Relaxed crystal structures

NbOI2 (C2), relaxed in r2SCAN+D4:
{"group": "C2", "cell": {"a": 15.571, "b": 3.91, "c": 7.542, "beta": 105.31}, "sites": [["Nb", "4c", 0.0004, 0, 0.2924], ["O", "4c", 0.0005, 0.4663, 0.2878], ["I", "4c", 0.1254, 0.9583, 0.0675], ["I", "4c", 0.1524, 0.9631, 0.5847]]}

NbWONI4 (P1), relaxed in r2SCAN+D4:
{"group": "P1", "cell": {"a": 7.948, "b": 3.961, "c": 7.431, "alpha": 90.44, "beta": 104.93, "gamma": 75.4}, "sites": [["Nb", "1a", 0, 0, 0.296], ["W", "1a", -0.0016, 0.0073, 0.7081], ["O", "1a", 0.0002, 0.4526, 0.2875], ["N", "1a", -0.0019, 0.443, 0.7122], ["I", "1a", 0.2487, 0.8136, 0.0657], ["I", "1a", 0.7504, 0.0632, 0.9311], ["I", "1a", 0.305, 0.7912, 0.5904], ["I", "1a", 0.6929, 0.0983, 0.4196]]}

TaNbO2I4 (P1), relaxed in r2SCAN+D4:
{"group": "P1", "cell": {"a": 8.057, "b": 3.877, "c": 7.516, "alpha": 89.73, "beta": 104.77, "gamma": 76.16}, "sites": [["Nb", "1a", 0, 0, 0.294], ["Ta", "1a", -0.0014, 0.9795, 0.7072], ["O", "1a", 0.0003, 0.4776, 0.2886], ["O", "1a", -0.0017, 0.4785, 0.7131], ["I", "1a", 0.2489, 0.8504, 0.0676], ["I", "1a", 0.75, 0.0993, 0.9323], ["I", "1a", 0.3037, 0.8244, 0.5882], ["I", "1a", 0.6948, 0.129, 0.4181]]}

GeNbOI4F (C2), relaxed in r2SCAN+D4:
{"group": "C2", "cell": {"a": 14.361, "b": 4.209, "c": 8.318, "beta": 106.84}, "sites": [["Ge", "2a", 0, 0, 0], ["Nb", "2b", 0, 0.0525, 0.5], ["O", "2b", 0, 0.4653, 0.5], ["I", "4c", 0.1409, 0.9625, 0.3341], ["I", "4c", 0.1417, 0.9636, 0.8069], ["F", "2a", 0, 0.4302, 0]]}

GeNbOI2Cl2F (P1), relaxed in r2SCAN+D4:
{"group": "P1", "cell": {"a": 7.291, "b": 4.174, "c": 7.921, "alpha": 91.57, "beta": 109.02, "gamma": 72.73}, "sites": [["Nb", "1a", 0, 0, 0.231], ["Ge", "1a", -0.0074, 0.9335, 0.7514], ["O", "1a", 0.0009, 0.4154, 0.2333], ["F", "1a", -0.0108, 0.3649, 0.7807], ["Cl", "1a", 0.2476, 0.7758, 0.0814], ["Cl", "1a", 0.7445, 0.0298, 0.9385], ["I", "1a", 0.2973, 0.7777, 0.5624], ["I", "1a", 0.699, 0.0748, 0.3825]]}

GeNbOBr5 (Cm), relaxed in r2SCAN:
{"group": "Cm", "cell": {"a": 6.87, "b": 11.628, "c": 6.609, "beta": 108.71}, "sites": [["Ge", "2a", 0, 0, 0], ["Nb", "2a", 0.462, 0, 0.5312], ["O", "2a", 0.3044, 0, 0.6798], ["Br", "2a", 0.8122, 0, 0.2479], ["Br", "4b", 0.2258, 0.346, 0.718], ["Br", "4b", 0.2974, 0.1521, 0.2445]]}

GeNb3O3Br8F (P1), relaxed in r2SCAN:
{"group": "P1", "cell": {"a": 7.373, "b": 3.972, "c": 15.183, "alpha": 91.99, "beta": 105.72, "gamma": 74.28}, "sites": [["Nb", "1a", 0, 0, 0.1327], ["Nb", "1a", 0.0024, 0.0233, 0.3325], ["Nb", "1a", 0.0061, 0.067, 0.5995], ["Ge", "1a", -0.0028, 0.9446, 0.878], ["O", "1a", 0.0006, 0.449, 0.133], ["O", "1a", 0.0024, 0.473, 0.3373], ["O", "1a", 0.0065, 0.5092, 0.5928], ["F", "1a", -0.0033, 0.4079, 0.8974], ["Br", "1a", 0.2611, 0.7966, 0.0362], ["Br", "1a", 0.735, 0.053, 0.9706], ["Br", "1a", 0.307, 0.8095, 0.2726], ["Br", "1a", 0.6959, 0.1066, 0.1959], ["Br", "1a", 0.2618, 0.8525, 0.4994], ["Br", "1a", 0.7472, 0.1021, 0.4351], ["Br", "1a", 0.2721, 0.885, 0.7425], ["Br", "1a", 0.7359, 0.1468, 0.6722]]}

GeNb9O9Br20F (Cm), relaxed in r2SCAN:
{"group": "Cm", "cell": {"a": 5.232, "b": 13.996, "c": 32.334, "beta": 123.42}, "sites": [["Nb", "2a", 1.441, 0, 0.0486], ["Nb", "2a", 1.1156, 0, 0.1312], ["Nb", "2a", 1.0006, 0, 0.2398], ["Nb", "2a", 0.6772, 0, 0.3228], ["Nb", "2a", 0.5605, 0, 0.4313], ["Nb", "2a", 1.2371, 0, 0.5142], ["Nb", "2a", 1.1205, 0, 0.6228], ["Nb", "2a", 0.7974, 0, 0.7058], ["Nb", "2a", 0.6874, 0, 0.8153], ["Ge", "2a", 0.5764, 0, 0.9483], ["O", "2a", 0.5359, 0, 1.0025], ["O", "2a", 0.2561, 0, 0.0903], ["O", "2a", 0.059, 0, 0.1891], ["O", "2a", 0.8219, 0, 0.2827], ["O", "2a", 0.6172, 0, 0.3805], ["O", "2a", 0.3815, 0, 0.4742], ["O", "2a", 0.1768, 0, 0.572], ["O", "2a", 0.9399, 0, 0.6656], ["O", "2a", 0.7257, 0, 0.7625], ["F", "2a", 0.5172, 0, 0.855], ["Br", "4b", -0.0024, 0.1306, -0.0081], ["Br", "4b", -0.2311, 0.1484, 0.0945], ["Br", "4b", -0.4497, 0.1306, 0.1883], ["Br", "4b", 0.3293, 0.1481, 0.285], ["Br", "4b", 0.1103, 0.1309, 0.3799], ["Br", "4b", -0.1109, 0.148, 0.4765], ["Br", "4b", -0.3299, 0.1309, 0.5714], ["Br", "4b", 0.4492, 0.148, 0.668], ["Br", "4b", 0.2297, 0.1302, 0.7634], ["Br", "4b", 0.0353, 0.1325, 0.8641]]}

GeNb9O9Cl20F (Cm), relaxed in r2SCAN:
{"group": "Cm", "cell": {"a": 5.148, "b": 13.011, "c": 28.853, "beta": 115.22}, "sites": [["Nb", "2a", 1.044, 0, 0.0598], ["Nb", "2a", -0.1296, 0, 0.1449], ["Nb", "2a", -0.3549, 0, 0.2529], ["Nb", "2a", -0.5329, 0, 0.3377], ["Nb", "2a", -0.757, 0, 0.4456], ["Nb", "2a", 0.0649, 0, 0.5303], ["Nb", "2a", -0.1587, 0, 0.6383], ["Nb", "2a", -0.3349, 0, 0.7228], ["Nb", "2a", -0.5639, 0, 0.8336], ["Ge", "2a", 1.1766, 0, 0.9442], ["O", "2a", 0.4295, 0, 0.0986], ["O", "2a", 0.2288, 0, 0.1966], ["O", "2a", 1.0286, 0, 0.2933], ["O", "2a", 0.8289, 0, 0.3886], ["O", "2a", 0.6263, 0, 0.4862], ["O", "2a", 0.4263, 0, 0.5812], ["O", "2a", 0.2229, 0, 0.6798], ["O", "2a", 1.0263, 0, 0.7717], ["O", "2a", 0.7851, 0, 0.8852], ["F", "2a", 0.6241, 0, 0.0186], ["Cl", "4b", 0.0461, 0.1269, -0.0072], ["Cl", "4b", -0.0535, 0.1493, 0.1016], ["Cl", "4b", -0.2782, 0.1309, 0.1949], ["Cl", "4b", 0.5243, 0.1484, 0.2916], ["Cl", "4b", 0.3244, 0.1315, 0.3882], ["Cl", "4b", 0.1211, 0.1484, 0.4842], ["Cl", "4b", -0.0768, 0.1315, 0.5811], ["Cl", "4b", -0.2843, 0.1488, 0.6765], ["Cl", "4b", 0.5384, 0.1275, 0.7777], ["Cl", "4b", 0.2768, 0.1368, 0.8664]]}

GeNb9O9Cl20F (Cm), relaxed in r2SCAN+D4:
{"group": "Cm", "cell": {"a": 5.136, "b": 12.566, "c": 28.765, "beta": 115.23}, "sites": [["Nb", "2a", 0.044, 0, 0.0598], ["Nb", "2a", -0.1298, 0, 0.1451], ["Nb", "2a", -0.3554, 0, 0.2533], ["Nb", "2a", -0.5336, 0, 0.3382], ["Nb", "2a", -0.7579, 0, 0.4463], ["Nb", "2a", 0.0639, 0, 0.5311], ["Nb", "2a", -0.1599, 0, 0.6392], ["Nb", "2a", -0.3363, 0, 0.7238], ["Nb", "2a", -0.5642, 0, 0.8345], ["Ge", "2a", 0.1778, 0, 0.9442], ["O", "2a", 0.4304, 0, 0.0991], ["O", "2a", 0.2296, 0, 0.1971], ["O", "2a", 0.0297, 0, 0.294], ["O", "2a", 0.8296, 0, 0.3894], ["O", "2a", 0.627, 0, 0.4871], ["O", "2a", 0.4266, 0, 0.5823], ["O", "2a", 0.2232, 0, 0.681], ["O", "2a", 0.0261, 0, 0.7731], ["O", "2a", 0.7877, 0, 0.8857], ["F", "2a", 0.6232, 0, 0.0192], ["Cl", "4b", 0.0452, 0.1316, -0.0071], ["Cl", "4b", -0.0531, 0.1543, 0.1018], ["Cl", "4b", -0.2769, 0.1354, 0.1955], ["Cl", "4b", 0.525, 0.1534, 0.2922], ["Cl", "4b", 0.3252, 0.1361, 0.389], ["Cl", "4b", 0.1216, 0.1534, 0.4851], ["Cl", "4b", -0.0766, 0.136, 0.5821], ["Cl", "4b", -0.284, 0.1537, 0.6777], ["Cl", "4b", 0.5371, 0.1326, 0.7786], ["Cl", "4b", 0.2795, 0.1407, 0.8686]]}

GeNb9O9Cl20F (Cm), relaxed in r2SCAN+D4:
{"group": "Cm", "cell": {"a": 5.111, "b": 12.583, "c": 31.586, "beta": 123.36}, "sites": [["Nb", "2a", -0.059, 0, 0.0486], ["Nb", "2a", -0.1542, 0, 0.1324], ["Nb", "2a", -0.2752, 0, 0.2392], ["Nb", "2a", 0.6298, 0, 0.3232], ["Nb", "2a", 0.5101, 0, 0.4299], ["Nb", "2a", 0.4151, 0, 0.5139], ["Nb", "2a", 0.2955, 0, 0.6206], ["Nb", "2a", 1.2006, 0, 0.7047], ["Nb", "2a", 1.0786, 0, 0.8132], ["Ge", "2a", 0.1007, 0, 0.949], ["O", "2a", 0.5202, 0, 0.0026], ["O", "2a", 0.417, 0, 0.0916], ["O", "2a", 0.3091, 0, 0.1889], ["O", "2a", 1.2029, 0, 0.2828], ["O", "2a", 1.0955, 0, 0.3793], ["O", "2a", -0.0114, 0, 0.4735], ["O", "2a", -0.1184, 0, 0.5699], ["O", "2a", 0.775, 0, 0.6638], ["O", "2a", 0.6721, 0, 0.7597], ["F", "2a", 0.5281, 0, 0.8517], ["Cl", "4b", -0.0061, 0.1347, -0.0064], ["Cl", "4b", -0.0678, 0.1535, 0.0947], ["Cl", "4b", -0.1872, 0.1359, 0.1886], ["Cl", "4b", 0.7104, 0.1533, 0.2846], ["Cl", "4b", 0.6002, 0.1361, 0.3795], ["Cl", "4b", -0.5041, 0.1532, 0.4753], ["Cl", "4b", -0.6143, 0.1362, 0.5702], ["Cl", "4b", 0.2813, 0.1532, 0.666], ["Cl", "4b", 0.1724, 0.1345, 0.7613], ["Cl", "4b", 0.069, 0.1392, 0.8596]]}

GeNb9O9Cl20F (P1), relaxed in r2SCAN+D4:
{"group": "P1", "cell": {"a": 6.789, "b": 3.898, "c": 34.663, "alpha": 87.05, "beta": 104.34, "gamma": 73.35}, "sites": [["Nb", "1a", 0, 0, 0.0541], ["Nb", "1a", 0.0015, -0.0378, 0.1391], ["Nb", "1a", 0.0068, -0.0908, 0.2484], ["Nb", "1a", 0.0094, -0.128, 0.3334], ["Nb", "1a", 0.0151, -0.1814, 0.4426], ["Nb", "1a", 0.0176, -0.2185, 0.5276], ["Nb", "1a", 0.0224, -0.2713, 0.6368], ["Nb", "1a", 0.0228, -0.3083, 0.7217], ["Nb", "1a", 0.0236, -0.3704, 0.8329], ["Ge", "1a", 0.0014, 1.0692, 0.9494], ["O", "1a", 0.0007, 0.5381, 0.054], ["O", "1a", 0.0007, 0.5001, 0.1417], ["O", "1a", 0.0083, 0.4474, 0.2479], ["O", "1a", 0.0087, 0.4097, 0.3358], ["O", "1a", 0.0166, 0.3568, 0.4421], ["O", "1a", 0.0169, 0.3192, 0.5301], ["O", "1a", 0.024, 0.2667, 0.6363], ["O", "1a", 0.0222, 0.2295, 0.7239], ["O", "1a", 0.0244, 0.1784, 0.8284], ["F", "1a", -0.0008, 0.5932, 0.9611], ["Cl", "1a", 0.2691, 0.9326, 0.0142], ["Cl", "1a", 0.7298, 0.2143, 0.9865], ["Cl", "1a", 0.3109, 0.8612, 0.1129], ["Cl", "1a", 0.6906, 0.1858, 0.0811], ["Cl", "1a", 0.2717, 0.8461, 0.2076], ["Cl", "1a", 0.7369, 0.1251, 0.181], ["Cl", "1a", 0.3185, 0.7712, 0.307], ["Cl", "1a", 0.6981, 0.0953, 0.2754], ["Cl", "1a", 0.2799, 0.7555, 0.4018], ["Cl", "1a", 0.7449, 0.0346, 0.3753], ["Cl", "1a", 0.3267, 0.6807, 0.5012], ["Cl", "1a", 0.7063, 0.0048, 0.4696], ["Cl", "1a", 0.2877, 0.6651, 0.5961], ["Cl", "1a", 0.7528, -0.0557, 0.5694], ["Cl", "1a", 0.3333, 0.5904, 0.6957], ["Cl", "1a", 0.7126, -0.0854, 0.6636], ["Cl", "1a", 0.2858, 0.5788, 0.7907], ["Cl", "1a", 0.7606, -0.1463, 0.7637], ["Cl", "1a", 0.3019, 0.522, 0.89], ["Cl", "1a", 0.739, -0.1847, 0.8596]]}
